Relaxed surfaces of Y4GaS3 (R-3m)

Miller indices refer to the conventional cell with roughly a = 3.9 Å, c = 38.7 Å. A slab's termination, or an adsorbate's site, needn't be the most stable one. Unless it was free, the lattice is the bulk crystal's, which may come from another functional.

A (0 1 -1 11) slab (5 Ga, 15 S and 20 Y atoms), relaxed in PBEsol with the first 14 atoms held:
40
Lattice="3.8301 0 0 1.9151 18.1465 0 0 0 27.3431" pbc="T T F"
Ga 3.83 14.062 11.847
Y 1.915 16.222 12.308
S 1.915 0.019 12.573
Y 3.83 1.963 12.839
S 1.915 3.877 13.078
Y 3.83 5.791 13.317
S 1.915 7.735 13.583
Y 3.83 9.679 13.848
Ga 1.915 11.839 14.309
Y 3.83 13.998 14.77
S 1.915 15.942 15.035
Y 3.83 17.886 15.301
S 3.83 1.654 15.54
Y 1.915 3.568 15.778
S 1.915 4.775 7.665
Y 3.831 6.516 8.048
S 1.915 8.508 8.013
Y 3.83 10.346 8.598
S 1.915 12.271 8.561
Y 3.829 14.173 9.024
Ga 1.914 16.352 9.244
Y 1.914 0.328 9.947
S 3.831 2.257 10.063
Y 1.916 4.194 10.267
S 3.831 6.127 10.636
Y 1.916 8.078 10.842
S 3.83 9.996 11.183
Y 1.916 11.917 11.397
S 3.831 5.512 16.006
Y 1.917 7.479 16.325
Ga 3.831 9.723 16.704
Y 1.916 11.848 17.25
S 3.831 13.757 17.617
Y 1.916 15.674 17.613
Y 3.831 1.312 18.097
S 3.831 17.516 18.171
S 1.917 3.145 18.611
Y 3.832 5.049 18.615
Ga 1.919 7.131 19.38
Y 3.834 9.206 19.451
